Relaxed surfaces of VMoO5 (P4/n)

Miller indices refer to the conventional cell with roughly a = 6.6 Å, c = 4.2 Å. A slab's termination, or an adsorbate's site, needn't be the most stable one. Unless it was free, the lattice is the bulk crystal's, which may come from another functional.

A (001) slab (6 Mo, 30 O and 6 V atoms), relaxed in r2SCAN+rVV10:
42
Lattice="6.5449 0 0 0 6.5449 0 0 0 28.9754" pbc="T T F"
O 1.636 1.636 7.225
V 1.636 1.636 8.782
O 3.526 1.32 9.23
O 6.292 1.953 9.23
O 1.953 3.526 9.23
O 1.32 6.292 9.23
Mo 4.909 1.636 10.263
Mo 1.636 4.909 10.263
O 5.23 0.192 11.25
O 4.587 3.08 11.25
O 0.192 4.587 11.25
O 3.08 5.23 11.25
O 1.636 1.636 11.451
V 4.909 4.909 11.813
V 1.636 1.636 13.049
O 4.909 4.909 13.415
O 3.512 1.296 13.462
O 6.305 1.976 13.462
O 1.976 3.512 13.462
O 1.296 6.305 13.462
Mo 4.909 1.636 14.488
Mo 1.636 4.909 14.488
O 5.248 0.24 15.514
O 4.569 3.033 15.514
O 0.24 4.569 15.514
O 3.033 5.248 15.514
O 1.636 1.636 15.56
V 4.909 4.909 15.926
V 1.636 1.636 17.163
O 4.909 4.909 17.524
O 3.465 1.315 17.725
O 6.352 1.958 17.725
O 1.958 3.465 17.725
O 1.315 6.352 17.725
Mo 4.909 1.636 18.712
Mo 1.636 4.909 18.712
O 5.225 0.253 19.745
O 4.592 3.019 19.745
O 0.253 4.592 19.745
O 3.019 5.225 19.745
V 4.909 4.909 20.193
O 4.909 4.909 21.751
